Relaxed structures from a DFT study of these cases:
- a Ga dangling bond (backed by three As) with added OH near the interface of Al2O3 on In0.5Ga0.5As(110)
- a Ga dangling bond (backed by three As) near the interface of Al2O3 on In0.5Ga0.5As(110)

They can include metastable forms and reference structures, such as a clean host or a free molecule. Learned potentials proposed many of the starting structures, and made any amorphous part.

A periodic cell (Al60As54Ga30H4In24O91), relaxed in r2SCAN:
263
Lattice="11.849 0 0 0 12.4576 0 0.4713 -0.3127 30.4117" pbc="T T T"
As 1.9 4.111 0.004
As 7.466 8.247 0.189
Ga 3.271 10.226 0.171
Ga 3.445 2.257 0.354
As 7.915 4.067 0.44
Ga 3.544 5.895 0.443
Ga 9.165 1.889 0.685
Ga 8.955 6.402 0.676
Ga 9.054 10.002 0.738
As 7.865 12.247 0.823
H 8.694 12.251 2.092
In 0.537 12.401 2.076
In 0.462 4.118 2.223
In 0.555 8.173 2.183
As 10.652 6.189 2.441
As 4.549 10.293 2.371
As 10.753 1.992 2.514
As 4.663 2.12 2.509
In 6.207 8.273 2.466
As 10.773 10.262 2.453
In 6.386 4.096 2.578
As 4.735 6.115 2.577
In 6.017 12.387 2.697
As 1.906 12.398 4.381
Ga 3.241 2.053 4.541
As 1.864 4.112 4.483
As 1.919 8.201 4.455
As 7.878 8.258 4.503
Ga 3.236 10.303 4.476
Ga 9.282 10.319 4.541
Ga 9.278 1.979 4.588
As 7.956 4.081 4.63
Ga 3.294 6.138 4.576
Ga 9.281 6.195 4.554
As 7.84 12.384 4.615
In 0.337 -0.062 6.523
As 4.611 2.018 6.633
In 0.293 4.095 6.595
As 4.65 6.161 6.64
In 0.316 8.24 6.553
In 6.25 8.252 6.59
As 4.619 10.316 6.556
As 10.576 10.327 6.632
In 6.223 -0.061 6.695
As 10.576 1.994 6.678
In 6.248 4.078 6.651
As 10.558 6.178 6.666
Ga 3.249 10.32 8.641
As 1.878 -0.061 8.657
Ga 3.233 2.028 8.726
As 1.862 4.1 8.706
Ga 3.242 6.172 8.694
Ga 9.165 6.173 8.744
As 1.871 8.248 8.667
As 7.803 8.251 8.707
Ga 9.171 10.332 8.703
As 7.795 -0.055 8.78
Ga 9.173 2.013 8.75
As 7.803 4.085 8.759
As 4.597 10.323 10.711
In 0.264 -0.053 10.758
As 4.548 2.024 10.848
As 10.501 2.022 10.841
In 0.265 4.09 10.814
In 6.177 4.085 10.835
As 4.581 6.163 10.768
As 10.506 6.169 10.84
In 6.18 8.237 10.783
In 0.26 8.254 10.766
As 10.492 10.33 10.783
In 6.161 -0.034 10.853
Ga 3.205 6.173 12.827
Ga 3.249 10.326 12.781
Ga 9.028 10.355 12.806
As 1.837 -0.086 12.868
Ga 9.094 2.032 12.922
As 1.847 4.096 12.917
Ga 9.106 6.178 12.923
As 7.716 8.234 12.905
As 1.847 8.259 12.851
As 7.696 -0.009 12.967
Ga 3.198 2.004 12.97
As 7.714 4.11 12.964
In 11.928 -0.11 14.835
As 4.651 10.403 14.801
In 12.035 8.341 14.908
As 10.33 10.291 14.852
As 10.518 2.049 14.961
In 0.255 4.109 15.011
As 4.45 6.166 14.953
As 10.495 6.192 15.003
In 6.072 8.223 14.985
As 4.499 1.997 15.138
In 6.064 4.076 15.053
In 6.3 0.003 15.253
Ga 2.676 6.456 16.677
Ga 3.143 10.363 16.71
As 1.659 -0.092 16.912
Ga 8.924 10.269 16.903
Ga 2.821 2.039 17.03
As 7.926 3.864 16.961
Ga 9.018 6.056 17.001
As 1.498 8.534 17.109
As 7.555 8.086 17.176
Ga 9.578 1.816 17.276
As 1.52 4.273 17.32
As 7.822 -0.015 17.422
H 4.133 10.534 17.933
H 7.113 4.005 18.231
O 10.254 9.966 18.33
O 3.579 6.608 18.361
O 10.815 2.81 18.465
O 9.919 5.54 18.893
O 3.34 1.427 18.958
O 10.39 0.475 19.092
Al 11.289 4.433 19.134
O 4.93 4.03 19.224
Al 2.03 0.122 19.306
Al 10.881 11.329 19.255
Al 3.725 5.244 19.44
Al 3.771 7.809 19.632
O 5.067 8.999 19.641
Al 6.939 8.418 19.662
O 7.938 9.853 19.74
O 0.703 11.16 19.728
Al 9.63 9.079 19.754
O 8.647 7.632 19.912
Al 11.094 1.809 20
Al 3.941 2.649 20.068
O 6.161 11.567 20.155
O 1.027 1.326 20.315
O 2.7 4.051 20.277
Al 8.902 5.994 20.276
O 3.104 11.229 20.26
O 0.624 5.649 20.441
O 2.188 8.324 20.379
Al 4.76 10.589 20.395
O 5.828 2.26 20.521
Al 6.151 3.973 20.515
Al 1.776 10.074 20.545
O 7.256 5.342 20.603
O 4.406 6.461 20.601
O 11.178 8.507 20.694
O 10.841 3.576 20.76
O 9.966 10.721 20.805
Al 7.984 11.184 20.818
Al 6.189 0.647 20.916
Al 0.68 7.352 20.92
O 7.935 0.507 21.188
Al 1.585 4.566 21.545
O 6.588 7.914 21.452
Al 5.811 6.293 21.699
O 10.573 1.186 21.751
O 3.433 2.128 21.761
Al 1.745 1.734 21.861
O 9.741 5.907 21.889
O 5.355 4.461 22.038
Al 11.07 9.929 22.013
O 5.096 0.387 22.222
O 1.077 9.949 22.171
O 4.88 10.179 22.178
Al 8.911 1.404 22.29
Al 10.131 4.179 22.267
O 7.633 10.47 22.46
O 1.023 3.159 22.569
Al 6.338 9.223 22.605
O 8.656 3.149 22.657
O 0.466 7.046 22.727
O 2.527 5.383 22.782
O 1.292 0.453 23.027
Al 10.524 7.127 23.022
Al 11.338 0.401 23.135
Al 4.653 1.975 23.126
O 10.322 8.854 23.216
O 5.085 6.566 23.27
O 10.914 11.213 23.345
Al 4.66 11.574 23.378
Al 4.222 4.963 23.48
Al 1.842 9.63 23.734
O 8.83 0.425 23.765
O 6.4 1.995 23.837
O 11.026 4.356 23.757
Al 1.845 6.584 23.943
O 2.767 8.151 23.86
Al 7.865 11.354 24.013
Al 7.507 3.356 24.141
O 4.135 3.349 24.241
O 5.986 8.742 24.248
O 3.119 10.826 24.182
O 3.958 0.739 24.336
O 6.164 11.701 24.345
Al 12.214 2.963 24.369
O 11.047 1.537 24.455
Al 4.392 7.645 24.485
Al 2.193 0.521 24.573
O 9.987 6.682 24.629
Al 10.617 10.006 24.646
O 6.771 4.762 24.724
O 3.474 6.019 24.948
O 0.594 9.648 24.955
O 8.746 10.213 25.005
O 1.892 2.173 25.054
Al 6.15 0.823 25.229
Al 9.379 1.283 25.312
Al 11.101 5.308 25.291
O 8.662 2.93 25.438
O 0.766 6.376 25.402
Al 3.586 2.512 25.846
O 11.966 3.832 25.907
O 7.734 0.432 25.997
Al 6.415 8.513 25.958
Al 3.148 10.905 26.009
O 7.389 7.021 26.103
O 1.839 12.097 26.055
Al 9.142 7.029 26.157
O 4.675 8.243 26.235
Al 6.703 5.338 26.349
O 5.334 1.915 26.363
O 10.666 10.345 26.411
O 4.668 11.37 26.545
Al 3.615 5.554 26.636
O 2.9 3.949 26.787
O 10.048 5.64 26.773
Al 0.547 9.978 26.832
Al 8.876 10.1 26.834
O 9.853 1.381 27.005
O 2.384 9.646 26.959
O 7.018 9.798 26.996
O 5.214 5.589 27.13
Al 1.042 6.797 27.151
Al 8.709 3.083 27.275
Al 1.229 3.654 27.287
O 9.338 8.365 27.283
O 3.248 1.289 27.436
O 2.757 6.9 27.404
O 7.498 4.366 27.603
O 12.031 8.262 27.598
Al 3.566 8.501 27.692
Al 1.706 0.405 27.812
Al 7.866 0.381 27.794
Al 5.667 10.687 27.78
O 0.77 2.005 27.872
Al 4.948 1.169 27.963
O 0.612 5.246 27.97
O 8.965 11.451 28.047
O 12.253 11.498 28.009
O 6.204 -0.164 28.317
Al 10.931 1.88 28.267
O 7.721 2.041 28.337
O 10.21 3.51 28.338
Al 10.726 5.189 28.343
Al 10.547 8.234 28.611
O 4.649 9.556 28.709
H 5.395 5.417 28.767
Al 10.64 11.489 28.796
Al 6.623 3.49 29.112
O 5.244 2.28 29.308
O 10.465 6.593 29.347
O 10.654 0.713 29.535
O 10.565 9.799 29.455
O 5.548 4.985 29.645
As 2.673 -0.242 30.255
As 2.607 7.751 30.398

A periodic cell (Al60As54Ga30H4In24O91), relaxed in r2SCAN:
263
Lattice="11.849 0 0 0 12.4576 0 0.4713 -0.3127 30.4117" pbc="T T T"
As 7.412 8.202 0.117
As 1.507 3.945 0.243
As 1.512 8.175 0.254
As 1.575 12.277 0.367
As 7.897 4.096 0.518
Ga 9.136 1.807 0.61
Ga 9.01 6.446 0.581
Ga 8.983 10 0.633
Ga 2.776 6.064 0.675
As 7.747 12.216 0.788
Ga 2.705 10.183 0.928
Ga 2.639 1.918 0.976
H 8.522 12.226 2.09
In 6.109 8.13 2.406
In 0.155 4.017 2.493
In 6.113 4.057 2.515
As 4.448 6.082 2.512
In 0.235 8.154 2.542
As 4.442 2.01 2.621
As 10.424 6.124 2.576
As 10.394 10.152 2.642
In 0.138 12.238 2.563
As 10.455 1.91 2.665
As 4.422 10.143 2.651
In 5.846 12.298 2.688
As 1.702 4.02 4.626
As 7.639 4.002 4.641
Ga 3.128 6.063 4.637
Ga 9.007 6.088 4.637
As 7.599 8.132 4.585
Ga 3.061 1.945 4.719
Ga 8.969 1.905 4.676
As 1.746 8.125 4.668
Ga 3.08 10.207 4.744
Ga 8.958 10.208 4.66
As 1.727 12.29 4.662
As 7.572 12.293 4.685
As 10.347 1.908 6.736
In 6.046 3.987 6.741
In 11.942 3.993 6.707
As 4.443 6.053 6.718
As 10.344 6.066 6.717
In 6.037 8.13 6.705
In 11.941 8.139 6.703
As 10.344 10.223 6.702
In 0.103 12.296 6.726
As 4.426 1.924 6.777
As 4.45 10.215 6.781
In 6.026 12.307 6.804
Ga 3.029 1.923 8.839
Ga 9.001 1.911 8.838
As 1.664 3.992 8.803
As 7.636 3.981 8.821
Ga 3.041 6.063 8.77
Ga 8.993 6.064 8.81
As 1.681 8.143 8.777
As 7.637 8.14 8.779
Ga 3.049 10.216 8.827
Ga 8.992 10.225 8.781
As 1.681 12.293 8.815
As 7.63 12.301 8.858
As 4.439 6.054 10.798
As 10.329 10.225 10.845
As 4.394 1.913 10.904
As 10.331 1.907 10.933
In 6.014 3.966 10.893
In 11.939 3.977 10.916
As 10.342 6.058 10.888
In 6.027 8.131 10.859
In 11.938 8.148 10.864
As 4.443 10.212 10.862
In 6.001 12.315 10.928
In 11.946 12.295 10.913
Ga 8.917 6.034 12.933
Ga 3.096 6.065 12.861
As 1.734 8.142 12.893
Ga 8.873 10.263 12.854
As 7.519 -0.133 13.047
Ga 3.084 1.909 13.026
Ga 8.942 1.901 13.021
As 1.739 3.994 12.956
As 7.55 3.972 13.01
As 7.583 8.129 12.956
Ga 3.132 10.211 12.958
As 1.747 12.267 12.961
In 11.797 8.141 14.808
As 10.26 10.214 14.828
In 11.879 12.246 14.933
As 10.452 1.934 15.007
In 12.01 4.007 15.043
As 10.317 6.009 14.95
As 4.357 6.077 14.969
As 4.481 10.241 15.05
In 5.997 8.117 15.068
As 4.431 1.914 15.154
In 5.983 4.002 15.154
In 6.167 -0.112 15.365
Ga 2.56 6.339 16.656
Ga 2.738 9.95 16.775
Ga 8.947 10.247 16.909
Ga 2.81 1.968 17.033
As 7.899 3.78 16.997
Ga 8.962 5.99 17.023
As 1.668 12.234 16.995
As 1.065 8.192 17.075
As 7.579 8.058 17.171
As 1.479 4.168 17.302
As 7.82 -0.065 17.426
Ga 9.616 1.731 17.353
O 3.553 6.697 18.25
H 3.462 9.523 18.213
H 7.115 3.883 18.287
O 10.37 10.049 18.272
O 10.796 2.875 18.456
O 9.92 5.585 18.818
O 3.419 1.495 18.931
O 10.512 0.545 18.985
O 4.966 4.171 19.141
Al 11.307 4.509 19.08
Al 11.033 11.401 19.191
Al 2.141 0.175 19.349
Al 3.802 5.426 19.419
Al 3.839 8.05 19.374
Al 7.06 8.531 19.61
O 5.257 9.143 19.562
Al 9.757 9.198 19.727
O 8.07 9.967 19.658
O 8.785 7.754 19.828
O 0.824 11.242 19.787
Al 11.181 1.885 19.962
Al 4.004 2.792 19.991
O 6.281 11.689 20.076
O 2.741 4.179 20.158
Al 8.961 6.119 20.218
O 3.258 11.296 20.244
O 1.129 1.415 20.3
O 0.615 5.762 20.298
O 2.252 8.407 20.297
Al 6.213 4.14 20.409
O 4.511 6.712 20.443
Al 4.931 10.668 20.403
O 5.906 2.419 20.48
O 7.336 5.47 20.499
Al 1.92 10.14 20.56
O 10.916 3.679 20.723
O 11.275 8.636 20.677
O 10.105 10.844 20.742
Al 8.115 11.326 20.704
Al 6.305 0.787 20.801
Al 0.745 7.446 20.855
O 8.06 0.662 21.051
Al 1.573 4.684 21.386
O 6.75 8.021 21.379
Al 5.848 6.498 21.615
O 10.702 1.24 21.673
O 3.539 2.291 21.702
Al 1.856 1.9 21.826
O 9.769 6.04 21.839
O 5.369 4.703 21.881
Al 11.2 10.045 21.989
O 5.194 0.48 22.088
O 5.078 10.222 22.143
Al 9.041 1.47 22.217
Al 10.158 4.318 22.192
O 1.225 10.034 22.178
O 7.827 10.615 22.327
O 1.067 3.313 22.478
O 2.563 5.555 22.527
O 8.748 3.21 22.581
Al 6.594 9.314 22.561
O 0.479 7.087 22.654
Al 4.8 2.04 23.031
Al 10.558 7.246 23.011
Al 11.52 0.52 23.077
O 1.467 0.717 23.103
O 5.147 6.768 23.227
O 10.464 8.987 23.227
Al 4.771 11.649 23.249
Al 4.197 5.14 23.266
O 11.091 11.346 23.302
O 8.887 0.51 23.683
O 11.063 4.543 23.668
Al 2.002 9.739 23.743
O 6.457 2.053 23.866
Al 1.855 6.594 23.852
O 2.748 8.175 23.881
Al 7.968 11.408 23.924
O 4.307 3.525 24.038
Al 7.631 3.364 24.067
O 3.351 10.843 24.13
O 4.081 0.833 24.206
Al 12.136 3.146 24.244
O 6.781 8.9 24.187
O 6.273 11.767 24.189
O 11.085 1.659 24.337
Al 4.233 7.455 24.549
Al 2.38 1.052 24.642
O 6.996 4.834 24.617
O 9.999 6.794 24.63
Al 10.782 10.169 24.646
O 3.402 5.913 24.793
O 0.738 9.844 24.939
O 9.001 10.503 25.007
O 1.836 2.633 25.092
Al 9.44 1.314 25.222
Al 6.044 0.746 25.257
Al 11.138 5.451 25.261
O 0.832 6.434 25.346
O 8.801 2.984 25.356
Al 4.397 3.513 25.788
Al 6.607 8.585 25.842
O 11.791 3.886 25.857
Al 3.395 11.215 25.882
O 2.184 0.036 26.045
O 7.752 0.544 25.96
O 4.857 8.308 25.965
O 7.419 7.008 26.248
Al 9.194 7.066 26.203
O 5.25 1.984 26.345
Al 6.848 5.303 26.258
O 4.975 11.72 26.36
O 10.843 10.352 26.486
O 5.246 4.806 26.75
Al 1.397 3.483 26.808
O 10.164 5.718 26.792
O 2.61 9.909 26.773
Al 0.748 9.971 26.784
Al 9.023 10.161 26.797
O 10.045 1.45 26.891
O 7.175 9.91 26.902
Al 9.036 3.153 27.137
O 3.14 3.645 27.107
Al 1.39 6.786 27.072
O 9.46 8.415 27.288
Al 3.799 8.722 27.413
O 7.76 4.421 27.528
O 12.255 8.263 27.522
O 2.982 7.214 27.591
Al 8.016 0.43 27.706
O 0.932 1.978 27.749
Al 5.834 10.864 27.67
Al 1.85 0.416 27.814
O 0.902 5.207 27.795
Al 5.024 1.289 28.003
O 0.623 11.52 27.956
O 9.105 11.517 28.004
Al 11.105 1.906 28.221
Al 4.339 4.307 28.231
O 6.351 0.023 28.334
O 8.046 2.079 28.266
O 10.413 3.55 28.335
Al 11.041 5.208 28.261
O 3.451 0.752 28.385
O 4.827 9.681 28.407
Al 10.775 8.244 28.541
H 3.712 6.379 28.705
Al 10.808 11.481 28.696
O 5.385 2.96 28.839
Al 7.118 3.418 28.914
O 4.166 5.677 29.289
O 10.645 6.586 29.32
O 10.655 9.81 29.441
O 10.736 0.722 29.474

A periodic cell (Al60As54Ga30H4In24O91), relaxed in r2SCAN:
263
Lattice="11.849 0 0 0 12.4576 0 0.4713 -0.3127 30.4117" pbc="T T T"
As 1.855 4.118 0.054
As 2.074 8.142 0.057
As 1.968 0.07 0.182
As 7.494 8.196 0.209
As 7.939 4.049 0.431
Ga 3.355 2.25 0.485
Ga 3.414 5.944 0.53
Ga 3.011 10.33 0.635
Ga 9.207 1.856 0.664
Ga 9.023 6.36 0.651
Ga 9.065 9.986 0.736
As 7.878 12.227 0.84
H 8.704 12.243 2.109
In 0.464 4.098 2.295
In 0.517 8.165 2.271
In 0.45 12.363 2.348
As 10.646 6.163 2.487
In 6.222 8.243 2.495
As 10.699 10.219 2.543
As 10.707 1.998 2.577
As 4.655 2.128 2.584
In 6.389 4.093 2.575
As 4.719 6.111 2.605
As 4.571 10.281 2.553
In 6.021 12.406 2.727
As 1.861 4.105 4.548
As 1.905 8.204 4.526
Ga 3.235 2.046 4.626
Ga 9.237 1.994 4.628
Ga 3.281 6.14 4.623
Ga 9.259 6.188 4.592
As 7.846 8.24 4.561
Ga 3.23 10.301 4.63
Ga 9.234 10.3 4.599
As 1.896 12.391 4.562
As 7.918 4.092 4.663
As 7.821 12.385 4.657
In 0.303 -0.057 6.649
In 0.275 4.094 6.644
In 0.291 8.241 6.61
In 6.228 8.238 6.648
In 6.213 -0.054 6.739
As 4.603 2.021 6.705
As 10.546 2.003 6.718
In 6.229 4.085 6.693
As 4.626 6.16 6.688
As 10.54 6.177 6.702
As 4.62 10.314 6.669
As 10.548 10.326 6.68
As 1.843 4.102 8.749
Ga 3.216 6.176 8.734
As 1.851 8.254 8.717
As 7.793 8.25 8.749
Ga 3.228 10.324 8.722
Ga 9.153 10.334 8.741
As 1.864 -0.054 8.751
As 7.785 -0.049 8.819
Ga 3.216 2.034 8.785
Ga 9.154 2.023 8.788
As 7.788 4.094 8.797
Ga 9.152 6.175 8.779
In 0.24 -0.042 10.826
In 0.246 4.095 10.848
As 4.566 6.169 10.795
In 6.165 8.239 10.814
In 0.24 8.262 10.809
As 4.589 10.328 10.768
As 10.477 10.338 10.815
In 6.146 -0.026 10.882
As 4.54 2.034 10.892
As 10.481 2.033 10.878
In 6.164 4.095 10.871
As 10.493 6.175 10.87
Ga 3.191 6.18 12.845
Ga 3.235 10.335 12.824
Ga 9.01 10.365 12.823
As 1.832 -0.077 12.912
Ga 9.074 2.044 12.949
As 1.839 4.102 12.935
Ga 9.094 6.189 12.943
As 7.706 8.243 12.926
As 1.838 8.267 12.882
As 7.683 0.002 12.99
Ga 3.188 2.014 13.003
As 7.7 4.124 12.997
As 4.644 10.418 14.832
In 11.914 -0.098 14.856
In 12.024 8.358 14.93
As 10.321 10.305 14.857
As 10.505 2.058 14.979
In 0.242 4.114 15.016
As 4.439 6.178 14.961
As 10.494 6.202 15.007
In 6.055 8.233 14.99
In 6.051 4.088 15.085
As 4.488 2.011 15.164
In 6.287 0.021 15.267
Ga 2.659 6.478 16.664
Ga 3.133 10.399 16.733
As 1.645 -0.062 16.929
Ga 8.908 10.281 16.891
Ga 2.812 2.066 17.045
As 7.926 3.85 16.972
Ga 9.006 6.051 16.979
As 1.494 8.562 17.127
As 7.555 8.086 17.154
Ga 9.602 1.787 17.302
As 1.51 4.299 17.311
As 7.811 -0.009 17.422
H 4.125 10.601 17.958
H 7.13 4.016 18.254
O 3.568 6.62 18.339
O 10.254 9.997 18.303
O 10.851 2.823 18.445
O 9.901 5.557 18.85
O 3.338 1.445 18.978
O 10.397 0.509 19.057
Al 11.275 4.459 19.102
O 4.896 4.04 19.182
Al 10.877 11.356 19.233
Al 2.032 0.142 19.317
Al 3.701 5.259 19.418
Al 3.76 7.824 19.604
Al 6.935 8.433 19.617
O 5.066 9.001 19.577
Al 9.628 9.111 19.724
O 7.93 9.873 19.688
O 0.689 11.186 19.734
O 8.649 7.665 19.877
Al 11.109 1.83 19.991
Al 3.933 2.677 20.078
O 6.156 11.585 20.109
Al 8.883 6.025 20.222
O 3.094 11.248 20.235
O 1.042 1.344 20.334
O 2.667 4.069 20.252
Al 4.753 10.602 20.301
Al 6.148 3.991 20.438
O 0.57 5.672 20.377
O 2.178 8.335 20.359
O 5.834 2.281 20.484
O 7.243 5.366 20.549
Al 1.771 10.087 20.528
O 4.391 6.481 20.577
O 10.783 3.594 20.728
O 11.184 8.551 20.651
O 9.956 10.747 20.776
Al 7.974 11.187 20.782
Al 6.192 0.665 20.869
Al 0.655 7.373 20.878
O 7.939 0.504 21.152
O 6.577 7.924 21.41
Al 1.515 4.592 21.483
Al 5.822 6.3 21.647
O 10.617 1.153 21.727
O 3.438 2.216 21.804
O 9.681 5.945 21.845
Al 1.754 1.794 21.874
O 5.322 4.485 21.944
Al 11.083 9.962 21.979
O 4.865 10.18 22.081
O 5.076 0.422 22.163
Al 10.034 4.21 22.204
O 1.093 9.989 22.16
Al 8.956 1.345 22.26
O 7.642 10.446 22.409
O 0.946 3.208 22.515
O 8.647 3.078 22.612
Al 6.318 9.242 22.552
O 2.477 5.42 22.696
O 0.417 7.046 22.677
Al 10.479 7.148 22.993
Al 11.402 0.414 23.139
O 1.348 0.593 23.131
Al 4.691 1.968 23.141
O 5.089 6.546 23.236
O 10.326 8.881 23.169
Al 4.149 5.008 23.32
O 10.944 11.237 23.322
Al 4.626 11.566 23.273
O 8.781 0.398 23.741
O 10.93 4.447 23.677
Al 1.884 9.687 23.725
O 2.746 8.163 23.776
Al 1.792 6.613 23.887
O 6.338 1.96 23.98
Al 7.839 11.337 23.972
Al 7.553 3.246 24.109
O 4.225 3.454 24.186
O 5.948 8.744 24.199
O 3.218 10.781 24.176
O 6.139 11.653 24.201
O 3.971 0.761 24.323
Al 12.003 3.034 24.268
O 10.945 1.548 24.405
Al 4.36 7.646 24.399
O 7.098 4.81 24.551
O 9.939 6.756 24.623
Al 10.626 10.016 24.609
Al 2.233 0.899 24.694
O 3.369 6.055 24.876
O 0.609 9.665 24.917
O 8.767 10.222 24.966
O 1.667 2.465 25.122
Al 9.298 1.206 25.309
Al 11.008 5.361 25.256
Al 5.908 0.586 25.355
O 0.73 6.361 25.354
O 8.642 2.856 25.462
Al 4.4 3.317 25.948
O 11.674 3.818 25.851
Al 6.403 8.496 25.901
O 1.943 -0.161 26.045
O 7.635 0.349 26
Al 3.253 11.113 25.963
O 7.35 6.997 26.133
Al 6.829 5.266 26.182
Al 9.117 7.054 26.177
O 4.706 8.023 26.186
O 10.686 10.315 26.383
O 4.882 11.541 26.353
O 5.247 1.884 26.525
O 5.157 4.898 26.488
Al 3.593 5.657 26.573
Al 1.268 3.408 26.786
O 2.938 3.998 26.78
O 10.008 5.665 26.771
O 2.467 9.76 26.818
Al 0.582 9.934 26.769
Al 8.892 10.094 26.8
O 7.037 9.787 26.904
O 9.805 1.273 27.011
Al 1.05 6.732 27.12
Al 8.703 3.079 27.275
O 9.346 8.369 27.305
O 2.778 6.949 27.427
O 7.5 4.388 27.569
O 12.085 8.241 27.558
Al 3.591 8.582 27.569
Al 5.721 10.725 27.702
Al 7.927 0.377 27.78
O 0.817 1.921 27.753
O 0.665 5.15 27.816
Al 1.696 0.299 27.88
O 0.45 11.414 27.975
O 8.993 11.405 28.049
O 3.372 0.601 28.091
Al 4.998 1.104 28.172
Al 10.968 1.845 28.197
O 7.692 2.047 28.315
O 10.216 3.462 28.296
Al 10.816 5.124 28.267
O 6.283 -0.195 28.378
O 4.683 9.577 28.474
Al 10.601 8.198 28.598
Al 10.675 11.44 28.781
Al 6.614 3.507 29.113
O 10.54 6.533 29.309
O 5.241 2.329 29.413
O 10.705 0.684 29.491
O 10.606 9.757 29.469
O 5.559 5.031 29.617
H 6.146 5.801 29.655
